Relaxed surfaces of Ba2YFeO5 (P21/c)

Miller indices refer to the conventional cell with roughly a = 7.9 Å, b = 6.2 Å, c = 14.8 Å, beta = 120.4°. A slab's termination, or an adsorbate's site, needn't be the most stable one. Unless it was free, the lattice is the bulk crystal's, which may come from another functional.

A (001) slab with H added as an adsorbate (16 Ba, 8 Fe, 1 H, 40 O and 8 Y atoms, net moment 1 μB), relaxed in r2SCAN with the first 36 atoms held:
73
Lattice="9.9064 0 0 -2.4445 9.6001 0 0 0 27.7588" pbc="T T F"
O 5.087 2.972 6.976
O -1.089 7.772 6.976
O 1.016 1.422 7.443
O 4.747 6.222 7.443
Ba 2.809 3.409 7.736
Ba 6.54 8.209 7.736
O 8.22 3.521 7.845
O 2.044 8.321 7.845
Y 6.183 4.538 7.868
Y 0.008 9.338 7.868
Ba 5.988 0.97 8.053
Ba -0.188 5.77 8.053
Fe -0.406 2.212 8.366
Fe 3.325 7.012 8.366
O 8.491 0.849 9.206
O 3.587 1.362 9.233
O 2.315 5.649 9.206
O 7.318 6.162 9.233
O 0.49 3.18 9.754
O 5.493 3.781 9.79
O 4.221 7.98 9.754
O -0.683 8.581 9.79
Fe 4.488 2.374 10.553
Fe -1.688 7.174 10.553
Ba 7.968 3.547 10.961
Ba 1.793 8.347 10.961
O 5.807 1.187 11.148
Y 1.515 4.672 11.129
O -0.368 5.987 11.148
Y 5.246 9.472 11.129
Ba 1.227 1.126 11.333
Ba 4.958 5.926 11.333
O 3.228 3.149 11.685
O 6.959 7.949 11.685
O 8.707 1.386 12.309
O 2.531 6.186 12.309
O 0.641 3.823 12.941
O 4.301 8.682 12.948
O 1.14 8.521 13.552
O 7.594 3.737 13.725
Ba 5.947 1.381 13.945
Ba -0.298 6.037 13.95
O 1.124 0.892 14.067
Y -0.529 2.424 14.108
Y 3.051 7.339 14.111
O 4.803 5.95 14.217
Ba 2.918 3.682 14.297
Ba 6.552 8.406 14.295
Fe 6.279 4.817 14.433
Fe 0.142 9.559 14.718
O 8.148 1.132 15.533
O 3.686 1.283 15.471
O 1.948 5.961 15.551
O 7.381 6.071 15.65
O 5.411 3.625 15.9
O 0.237 3.502 16.014
O 3.846 8.37 16.051
O -0.61 8.481 16.097
Fe 7.394 0.043 16.914
Fe 1.23 4.837 16.92
Ba 4.599 5.91 16.946
Ba 7.684 3.494 17.056
Ba 0.882 1.145 17.266
Y 8.074 7.07 17.343
Y 4.284 2.208 17.358
O 2.809 3.945 17.467
O 6.52 8.707 17.465
Ba 1.604 8.259 17.565
O 6.296 1.284 17.78
O 0.074 6.011 17.824
O 3.046 0.744 18.305
O 6.755 5.567 18.553
H 6.751 5.572 19.513

A (001) slab with H added as an adsorbate (16 Ba, 8 Fe, 1 H, 40 O and 8 Y atoms, net moment 1 μB), relaxed in r2SCAN with the first 36 atoms held:
73
Lattice="9.9064 0 0 -2.4445 9.6001 0 0 0 27.7588" pbc="T T F"
O 5.087 2.972 6.976
O -1.089 7.772 6.976
O 1.016 1.422 7.443
O 4.747 6.222 7.443
Ba 2.809 3.409 7.736
Ba 6.54 8.209 7.736
O 8.22 3.521 7.845
O 2.044 8.321 7.845
Y 6.183 4.538 7.868
Y 0.008 9.338 7.868
Ba 5.988 0.97 8.053
Ba -0.188 5.77 8.053
Fe -0.406 2.212 8.366
Fe 3.325 7.012 8.366
O 8.491 0.849 9.206
O 3.587 1.362 9.233
O 2.315 5.649 9.206
O 7.318 6.162 9.233
O 0.49 3.18 9.754
O 5.493 3.781 9.79
O 4.221 7.98 9.754
O -0.683 8.581 9.79
Fe 4.488 2.374 10.553
Fe -1.688 7.174 10.553
Ba 7.968 3.547 10.961
Ba 1.793 8.347 10.961
O 5.807 1.187 11.148
Y 1.515 4.672 11.129
O -0.368 5.987 11.148
Y 5.246 9.472 11.129
Ba 1.227 1.126 11.333
Ba 4.958 5.926 11.333
O 3.228 3.149 11.685
O 6.959 7.949 11.685
O 8.707 1.386 12.309
O 2.531 6.186 12.309
O 0.601 3.829 12.941
O 4.318 8.668 12.968
O 7.415 3.787 13.57
O 1.209 8.548 13.581
Ba 5.902 1.4 13.85
Ba -0.262 6.12 13.909
O 1.114 0.951 14.093
Y -0.609 2.472 14.139
O 4.854 5.768 14.083
Y 3.114 7.283 14.142
Ba 2.875 3.666 14.279
Ba 6.591 8.468 14.302
Fe 6.346 4.815 14.705
Fe 0.145 9.577 14.716
O 3.699 1.33 15.427
O 8.15 1.1 15.537
O 1.906 5.911 15.489
O 7.426 6.158 15.477
O 0.122 3.521 16.042
O 5.594 3.665 16.001
O -0.614 8.454 16.048
O 3.924 8.152 16.13
Fe 6.949 0.225 16.698
Fe 1.228 4.796 16.877
Ba 4.619 5.837 17.226
Ba 0.93 1.133 17.255
Y 4.279 2.185 17.357
O 2.792 3.875 17.404
Y -1.743 6.856 17.439
Ba 7.765 3.369 17.567
Ba 1.583 8.204 17.586
O 0.19 5.952 17.911
O 6.218 1.339 17.958
O 7.154 8.683 18.207
O 3.087 0.715 18.273
O 6.797 5.492 18.291
H 6.472 8.639 18.88

A (001) slab (16 Ba, 8 Fe, 40 O and 8 Y atoms), relaxed in r2SCAN with the first 36 atoms held:
72
Lattice="9.9064 0 0 -2.4445 9.6001 0 0 0 27.7588" pbc="T T F"
O 5.087 2.972 6.976
O -1.089 7.772 6.976
O 1.016 1.422 7.443
O 4.747 6.222 7.443
Ba 2.809 3.409 7.736
Ba 6.54 8.209 7.736
O 8.22 3.521 7.845
O 2.044 8.321 7.845
Y 6.183 4.538 7.868
Y 0.008 9.338 7.868
Ba 5.988 0.97 8.053
Ba -0.188 5.77 8.053
Fe -0.406 2.212 8.366
Fe 3.325 7.012 8.366
O 8.491 0.849 9.206
O 3.587 1.362 9.233
O 2.315 5.649 9.206
O 7.318 6.162 9.233
O 0.49 3.18 9.754
O 5.493 3.781 9.79
O 4.221 7.98 9.754
O -0.683 8.581 9.79
Fe 4.488 2.374 10.553
Fe -1.688 7.174 10.553
Ba 7.968 3.547 10.961
Ba 1.793 8.347 10.961
O 5.807 1.187 11.148
Y 1.515 4.672 11.129
O -0.368 5.987 11.148
Y 5.246 9.472 11.129
Ba 1.227 1.126 11.333
Ba 4.958 5.926 11.333
O 3.228 3.149 11.685
O 6.959 7.949 11.685
O 8.707 1.386 12.309
O 2.531 6.186 12.309
O 0.591 3.845 12.948
O 4.325 8.643 12.948
O 7.383 3.766 13.57
O 1.214 8.572 13.572
Ba 5.918 1.331 13.924
Ba -0.257 6.131 13.921
O 1.115 0.984 14.108
Y -0.624 2.485 14.127
O 4.849 5.788 14.106
Y 3.106 7.286 14.127
Ba 2.869 3.663 14.296
Ba 6.597 8.46 14.295
Fe 2.592 0 14.703
Fe 6.324 4.8 14.703
O 8.091 1.125 15.502
O 3.706 1.324 15.464
O 1.916 5.926 15.502
O 7.446 6.118 15.463
O 5.563 3.678 16.02
O 3.856 8.304 16.05
O -0.609 8.479 16.024
O 0.13 3.5 16.054
Fe 7.373 0.017 16.889
Fe 1.199 4.819 16.89
Ba 0.861 1.105 17.202
Ba 4.594 5.909 17.205
Y 4.27 2.179 17.388
O 2.787 3.902 17.41
Y 8.004 6.975 17.387
O 6.514 8.697 17.407
Ba 7.739 3.428 17.515
Ba 1.566 8.23 17.521
O 6.257 1.203 17.813
O 0.084 6.003 17.815
O 3.025 0.73 18.278
O 6.755 5.529 18.28

A (001) slab (16 Ba, 8 Fe, 40 O and 8 Y atoms), relaxed in HSE06+D4 with the first 36 atoms held:
72
Lattice="9.9064 0 0 -2.4445 9.6001 0 0 0 27.7588" pbc="T T F"
O 5.087 2.972 6.976
O -1.089 7.772 6.976
O 1.016 1.422 7.443
O 4.747 6.222 7.443
Ba 2.809 3.409 7.736
Ba 6.54 8.209 7.736
O 8.22 3.521 7.845
O 2.044 8.321 7.845
Y 6.183 4.538 7.868
Y 0.008 9.338 7.868
Ba 5.988 0.97 8.053
Ba -0.188 5.77 8.053
Fe -0.406 2.212 8.366
Fe 3.325 7.012 8.366
O 8.491 0.849 9.206
O 3.587 1.362 9.233
O 2.315 5.649 9.206
O 7.318 6.162 9.233
O 0.49 3.18 9.754
O 5.493 3.781 9.79
O 4.221 7.98 9.754
O -0.683 8.581 9.79
Fe 4.488 2.374 10.553
Fe -1.688 7.174 10.553
Ba 7.968 3.547 10.961
Ba 1.793 8.347 10.961
O 5.807 1.187 11.148
Y 1.515 4.672 11.129
O -0.368 5.987 11.148
Y 5.246 9.472 11.129
Ba 1.227 1.126 11.333
Ba 4.958 5.926 11.333
O 3.228 3.149 11.685
O 6.959 7.949 11.685
O 8.707 1.386 12.309
O 2.531 6.186 12.309
O 0.603 3.844 12.939
O 4.334 8.644 12.939
O 7.393 3.759 13.545
O 1.217 8.559 13.545
Ba 5.955 1.337 13.881
Ba -0.22 6.137 13.881
O 1.13 0.972 14.057
Y -0.606 2.483 14.11
O 4.861 5.773 14.057
Y 3.125 7.283 14.11
Ba 2.892 3.676 14.245
Ba 6.623 8.476 14.245
Fe 2.615 0.013 14.662
Fe 6.346 4.813 14.662
O 8.098 1.104 15.445
O 3.742 1.348 15.371
O 1.923 5.904 15.445
O 7.473 6.148 15.371
O 0.126 3.469 16.046
O 5.595 3.701 15.99
O 3.857 8.269 16.046
O -0.58 8.501 15.989
Fe 7.383 0.004 16.833
Fe 1.208 4.804 16.833
Ba 0.871 1.088 17.173
Ba 4.602 5.888 17.173
Y 4.287 2.176 17.294
Y 8.018 6.976 17.294
O 2.805 3.904 17.353
O 6.536 8.704 17.353
Ba 7.737 3.421 17.479
Ba 1.562 8.221 17.479
O 6.272 1.208 17.737
O 0.097 6.008 17.737
O 3.048 0.735 18.192
O 6.779 5.535 18.192

A (001) slab with H added as an adsorbate (16 Ba, 8 Fe, 1 H, 40 O and 8 Y atoms, net moment 1 μB), relaxed in HSE06+D4 with the first 36 atoms held:
73
Lattice="9.9064 0 0 -2.4445 9.6001 0 0 0 27.7588" pbc="T T F"
O 5.087 2.972 6.976
O -1.089 7.772 6.976
O 1.016 1.422 7.443
O 4.747 6.222 7.443
Ba 2.809 3.409 7.736
Ba 6.54 8.209 7.736
O 8.22 3.521 7.845
O 2.044 8.321 7.845
Y 6.183 4.538 7.868
Y 0.008 9.338 7.868
Ba 5.988 0.97 8.053
Ba -0.188 5.77 8.053
Fe -0.406 2.212 8.366
Fe 3.325 7.012 8.366
O 8.491 0.849 9.206
O 3.587 1.362 9.233
O 2.315 5.649 9.206
O 7.318 6.162 9.233
O 0.49 3.18 9.754
O 5.493 3.781 9.79
O 4.221 7.98 9.754
O -0.683 8.581 9.79
Fe 4.488 2.374 10.553
Fe -1.688 7.174 10.553
Ba 7.968 3.547 10.961
Ba 1.793 8.347 10.961
O 5.807 1.187 11.148
Y 1.515 4.672 11.129
O -0.368 5.987 11.148
Y 5.246 9.472 11.129
Ba 1.227 1.126 11.333
Ba 4.958 5.926 11.333
O 3.228 3.149 11.685
O 6.959 7.949 11.685
O 8.707 1.386 12.309
O 2.531 6.186 12.309
O 0.656 3.831 12.938
O 4.303 8.693 12.938
O 1.135 8.521 13.524
O 7.576 3.728 13.61
Ba 5.975 1.398 13.897
Ba -0.267 6.054 13.907
O 1.118 0.897 14.037
Y -0.534 2.444 14.085
Y 3.064 7.345 14.091
Ba 2.935 3.711 14.25
O 4.798 5.948 14.161
Ba 6.558 8.433 14.253
Fe 6.314 4.833 14.424
Fe 0.155 9.587 14.675
O 3.713 1.322 15.379
O 8.132 1.142 15.481
O 1.944 5.953 15.493
O 7.437 6.118 15.56
O 5.447 3.651 15.908
O 0.205 3.499 16.009
O 3.843 8.354 16.044
O -0.575 8.52 16.068
Fe 7.396 0.047 16.858
Fe 1.225 4.843 16.862
Ba 4.591 5.899 16.893
Ba 7.678 3.479 17.052
Ba 0.889 1.148 17.224
Y 4.29 2.217 17.278
Y 8.095 7.093 17.261
O 2.815 3.958 17.399
O 6.544 8.737 17.398
Ba 1.602 8.27 17.54
O 6.306 1.293 17.725
O 0.094 6.042 17.766
O 3.059 0.764 18.229
O 6.771 5.602 18.468
H 6.753 5.617 19.424

A (001) slab with H added as an adsorbate (16 Ba, 8 Fe, 1 H, 40 O and 8 Y atoms, net moment 1 μB), relaxed in r2SCAN+U with the first 22 atoms held:
73
Lattice="9.9221 0 0 -2.459 9.6126 0 0 0 27.7836" pbc="T T F"
O 0.694 4.078 6.993
O 4.427 8.883 6.994
O 7.387 3.6 7.458
O 1.198 8.406 7.458
Ba 5.906 1.372 7.74
Ba -0.284 6.181 7.738
O 0.941 0.902 7.832
O 4.671 5.706 7.831
Y -0.549 2.623 7.886
Y 3.184 7.429 7.888
Ba 2.867 3.704 8.042
Ba 6.6 8.512 8.046
Fe 6.262 4.798 8.371
Fe 0.072 9.604 8.371
O 8.081 1.115 9.236
O 3.605 1.318 9.205
O 1.889 5.919 9.232
O 7.336 6.124 9.205
O 0.01 3.466 9.816
O 5.537 3.697 9.769
O 3.744 8.274 9.817
O -0.652 8.501 9.766
Fe 1.123 4.805 10.564
Fe 4.863 9.607 10.568
Ba 0.852 1.138 10.991
Ba 4.588 5.941 10.99
Y 4.343 2.326 11.128
Y 8.082 7.137 11.143
O 2.605 3.826 11.174
O 6.346 8.638 11.193
Ba 7.706 3.482 11.332
Ba 1.521 8.284 11.351
O 6.243 1.047 11.673
O 0.062 5.848 11.697
O 3.143 0.958 12.323
O 6.878 5.775 12.329
O 4.936 3.42 12.945
O -1.242 8.206 12.987
O 0.516 1.633 13.586
O 4.228 6.438 13.58
Ba 2.511 3.677 13.919
Ba 6.252 8.436 13.981
O 7.867 3.62 14.091
O 1.678 8.449 14.133
Y 2.227 0.121 14.161
Y 5.966 4.931 14.153
Ba 5.665 1.264 14.254
Ba -0.562 6.032 14.311
Fe 9.166 2.412 14.704
Fe 2.981 7.233 14.716
O 8.125 1.018 15.463
O 3.261 1.635 15.502
O 1.963 5.824 15.467
O 6.884 6.388 15.572
O 0.161 3.414 16.031
O 3.927 8.221 16.05
O 5.198 3.894 16.052
O -1.002 8.865 16.138
Fe 4.157 2.572 16.899
Fe -1.847 7.348 16.946
Ba 7.701 3.841 17.224
Ba 1.488 8.615 17.231
Y 7.385 0.308 17.364
Y 1.313 5.049 17.4
O 5.404 1.244 17.475
Ba 0.962 1.438 17.524
O -0.7 5.933 17.521
Ba 4.656 6.119 17.48
O 2.764 3.388 17.849
O 6.324 8.16 18.112
O 8.569 1.762 18.31
O 2.408 6.622 18.29
H 6.656 8.354 18.993

A (001) slab with H added as an adsorbate (16 Ba, 8 Fe, 1 H, 40 O and 8 Y atoms, net moment 1 μB), relaxed in r2SCAN+U with the first 22 atoms held:
73
Lattice="9.9221 0 0 -2.459 9.6126 0 0 0 27.7836" pbc="T T F"
O 0.694 4.078 6.993
O 4.427 8.883 6.994
O 7.387 3.6 7.458
O 1.198 8.406 7.458
Ba 5.906 1.372 7.74
Ba -0.284 6.181 7.738
O 0.941 0.902 7.832
O 4.671 5.706 7.831
Y -0.549 2.623 7.886
Y 3.184 7.429 7.888
Ba 2.867 3.704 8.042
Ba 6.6 8.512 8.046
Fe 6.262 4.798 8.371
Fe 0.072 9.604 8.371
O 8.081 1.115 9.236
O 3.605 1.318 9.205
O 1.889 5.919 9.232
O 7.336 6.124 9.205
O 0.01 3.466 9.816
O 5.537 3.697 9.769
O 3.744 8.274 9.817
O -0.652 8.501 9.766
Fe 1.126 4.802 10.556
Fe 4.857 9.611 10.567
Ba 0.85 1.125 10.989
Ba 4.59 5.948 11.002
Y 4.352 2.329 11.138
Y 8.081 7.127 11.135
O 2.614 3.831 11.164
O 6.341 8.633 11.177
Ba 7.716 3.483 11.342
Ba 1.518 8.293 11.346
O 6.246 1.045 11.694
O 0.06 5.839 11.686
O 3.131 0.978 12.325
O 6.874 5.766 12.327
O -1.235 8.22 12.948
O 4.91 3.423 12.987
O 0.495 1.614 13.596
O 4.268 6.468 13.61
Ba 2.443 3.652 13.866
Ba 6.255 8.481 13.924
O 7.857 3.613 14.083
O 1.676 8.422 14.089
Y 2.239 0.112 14.16
Y 5.962 4.925 14.168
Ba 5.664 1.254 14.298
Ba -0.518 6.046 14.276
Fe 9.144 2.399 14.724
Fe 2.984 7.235 14.735
O 1.955 5.808 15.436
O 8.104 1.011 15.483
O 3.295 1.56 15.54
O 7.003 6.444 15.495
O 0.14 3.418 16.033
O 3.872 8.262 16.074
O -1.052 8.775 16.072
O 5.317 3.964 16.165
Fe 3.843 2.937 16.74
Fe 7.898 7.381 16.899
Ba 7.724 3.834 17.263
Ba 1.454 8.589 17.286
Y 7.612 0.136 17.442
Y 1.253 5.069 17.376
O -0.752 6.086 17.445
Ba 0.97 1.4 17.594
Ba 4.665 6.197 17.61
O 6.504 8.102 17.924
O 2.541 3.405 17.986
O 5.592 0.705 18.215
O 8.591 1.794 18.31
O 2.386 6.595 18.287
H 5.535 1.321 18.947

A (001) slab with H added as an adsorbate (16 Ba, 8 Fe, 1 H, 40 O and 8 Y atoms, net moment 1 μB), relaxed in r2SCAN+U with the first 22 atoms held:
73
Lattice="9.9221 0 0 -2.459 9.6126 0 0 0 27.7836" pbc="T T F"
O 0.694 4.078 6.993
O 4.427 8.883 6.994
O 7.387 3.6 7.458
O 1.198 8.406 7.458
Ba 5.906 1.372 7.74
Ba -0.284 6.181 7.738
O 0.941 0.902 7.832
O 4.671 5.706 7.831
Y -0.549 2.623 7.886
Y 3.184 7.429 7.888
Ba 2.867 3.704 8.042
Ba 6.6 8.512 8.046
Fe 6.262 4.798 8.371
Fe 0.072 9.604 8.371
O 8.081 1.115 9.236
O 3.605 1.318 9.205
O 1.889 5.919 9.232
O 7.336 6.124 9.205
O 0.01 3.466 9.816
O 5.537 3.697 9.769
O 3.744 8.274 9.817
O -0.652 8.501 9.766
Fe 1.124 4.805 10.568
Fe 4.865 9.606 10.579
Ba 0.841 1.117 10.984
Ba 4.592 5.963 10.981
Y 4.344 2.327 11.123
Y 8.077 7.123 11.146
O 2.612 3.837 11.182
O 6.338 8.629 11.21
Ba 7.714 3.481 11.325
Ba 1.517 8.276 11.32
O 6.254 1.058 11.686
O 0.058 5.838 11.705
O 3.139 0.955 12.29
O 6.874 5.752 12.327
O -1.239 8.218 12.946
O 4.91 3.386 12.975
O 0.5 1.603 13.601
O 4.257 6.453 13.589
Ba 2.5 3.672 13.913
Y 2.257 0.107 14.123
O 7.805 3.563 14.122
Y 5.932 4.928 14.131
O 1.685 8.422 14.083
Ba 6.349 8.432 14.105
Ba 5.679 1.261 14.268
Ba -0.536 6.133 14.377
Fe 9.169 2.429 14.687
Fe 2.987 7.231 14.702
O 3.244 1.612 15.5
O 1.992 5.82 15.476
O 6.937 6.28 15.575
O 8.232 1.097 15.676
O 0.158 3.431 16.013
O 3.886 8.278 16.028
O -1.001 8.76 15.997
O 5.147 3.895 16.091
Fe 4.123 2.535 16.927
Ba 7.677 3.967 17.04
Fe 7.88 7.366 17.137
Ba 1.41 8.54 17.225
Ba 0.916 1.307 17.326
Y 7.345 0.192 17.384
Y 1.331 5.017 17.399
O -0.657 5.997 17.435
O 5.342 1.188 17.514
Ba 4.714 6.202 17.508
O 2.653 3.24 17.859
O 6.332 8.273 17.881
O 2.436 6.586 18.294
O 8.475 1.876 18.572
H 8.446 1.882 19.533

A (001) slab with H added as an adsorbate (16 Ba, 8 Fe, 1 H, 40 O and 8 Y atoms, net moment 1 μB), relaxed in r2SCAN+U with the first 22 atoms held:
73
Lattice="9.9221 0 0 -2.459 9.6126 0 0 0 27.7836" pbc="T T F"
O 0.694 4.078 6.993
O 4.427 8.883 6.994
O 7.387 3.6 7.458
O 1.198 8.406 7.458
Ba 5.906 1.372 7.74
Ba -0.284 6.181 7.738
O 0.941 0.902 7.832
O 4.671 5.706 7.831
Y -0.549 2.623 7.886
Y 3.184 7.429 7.888
Ba 2.867 3.704 8.042
Ba 6.6 8.512 8.046
Fe 6.262 4.798 8.371
Fe 0.072 9.604 8.371
O 8.081 1.115 9.236
O 3.605 1.318 9.205
O 1.889 5.919 9.232
O 7.336 6.124 9.205
O 0.01 3.466 9.816
O 5.537 3.697 9.769
O 3.744 8.274 9.817
O -0.652 8.501 9.766
Fe 7.324 0.004 10.576
Fe 1.124 4.794 10.564
Ba 0.862 1.137 11.011
Ba 4.573 5.95 10.984
Y 4.345 2.327 11.137
Y 8.078 7.129 11.138
O 2.591 3.811 11.193
O 6.353 8.66 11.213
Ba 7.698 3.501 11.337
Ba 1.535 8.256 11.318
O 6.279 1.079 11.695
O 0.039 5.815 11.69
O 3.163 0.92 12.278
O 6.851 5.768 12.308
O 4.88 3.425 12.971
O -1.215 8.163 12.963
O 4.267 6.526 13.571
O 0.615 1.466 13.68
Ba 2.472 3.633 13.978
Ba 6.335 8.535 13.987
Y 2.317 0.048 14.108
Y 5.892 4.967 14.125
O 1.755 8.442 14.062
O 7.68 3.629 14.183
Ba 5.729 1.312 14.297
Ba -0.522 6 14.304
Fe 9.146 2.454 14.459
Fe 3.007 7.243 14.733
O 3.26 1.557 15.541
O 1.979 5.85 15.481
O 6.961 6.375 15.567
O 8.2 1.075 15.695
O 0.155 3.578 15.974
O -1.004 8.657 16.024
O 5.096 3.946 16.07
O 3.872 8.237 16.119
Fe 4.128 2.558 16.931
Fe 7.871 7.358 16.938
Ba 7.669 3.816 16.962
Ba 0.853 1.42 17.104
Ba 1.443 8.605 17.283
Y 7.391 0.16 17.375
Y 1.251 5.042 17.381
O 5.419 1.26 17.494
O -0.798 6.043 17.5
Ba 4.641 6.15 17.587
O 2.651 3.319 17.806
O 6.44 8.188 17.847
O 2.373 6.609 18.319
O 8.524 1.813 18.583
H 8.527 1.833 19.542

A (001) slab (16 Ba, 8 Fe, 40 O and 8 Y atoms), relaxed in r2SCAN+U with the first 22 atoms held:
72
Lattice="9.9221 0 0 -2.459 9.6126 0 0 0 27.7836" pbc="T T F"
O 0.694 4.078 6.993
O 4.427 8.883 6.994
O 7.387 3.6 7.458
O 1.198 8.406 7.458
Ba 5.906 1.372 7.74
Ba -0.284 6.181 7.738
O 0.941 0.902 7.832
O 4.671 5.706 7.831
Y -0.549 2.623 7.886
Y 3.184 7.429 7.888
Ba 2.867 3.704 8.042
Ba 6.6 8.512 8.046
Fe 6.262 4.798 8.371
Fe 0.072 9.604 8.371
O 8.081 1.115 9.236
O 3.605 1.318 9.205
O 1.889 5.919 9.232
O 7.336 6.124 9.205
O 0.01 3.466 9.816
O 5.537 3.697 9.769
O 3.744 8.274 9.817
O -0.652 8.501 9.766
Fe 1.127 4.802 10.564
Fe 4.86 9.61 10.566
Ba 0.855 1.137 10.991
Ba 4.586 5.944 10.991
Y 4.347 2.327 11.137
Y 8.081 7.132 11.137
O 2.608 3.83 11.185
O 6.341 8.635 11.184
Ba 7.711 3.481 11.337
Ba 1.522 8.287 11.337
O 6.245 1.042 11.683
O 0.058 5.85 11.684
O 3.14 0.96 12.32
O 6.869 5.768 12.32
O 4.941 3.414 12.963
O -1.252 8.222 12.962
O 0.518 1.64 13.596
O 4.249 6.445 13.6
Ba 2.518 3.662 13.948
Ba 6.251 8.471 13.942
Y 2.234 0.118 14.145
O 7.849 3.611 14.098
Y 5.964 4.926 14.145
O 1.659 8.42 14.101
Ba 5.68 1.247 14.29
Ba -0.514 6.051 14.294
Fe 9.161 2.417 14.717
Fe 2.971 7.225 14.72
O 8.144 1.003 15.466
O 3.264 1.609 15.516
O 1.951 5.814 15.465
O 6.992 6.417 15.517
O 0.132 3.434 16.046
O 5.165 3.957 16.078
O 3.862 8.239 16.054
O -1.019 8.76 16.08
Fe 4.15 2.586 16.91
Fe 7.88 7.393 16.911
Ba 7.664 3.831 17.239
Ba 1.476 8.642 17.238
Y 7.467 0.255 17.395
O 5.43 1.273 17.446
Y 1.272 5.062 17.397
O -0.766 6.075 17.445
Ba 0.924 1.395 17.536
Ba 4.654 6.199 17.542
O 2.712 3.378 17.826
O 6.444 8.184 17.829
O 8.565 1.822 18.288
O 2.371 6.624 18.288
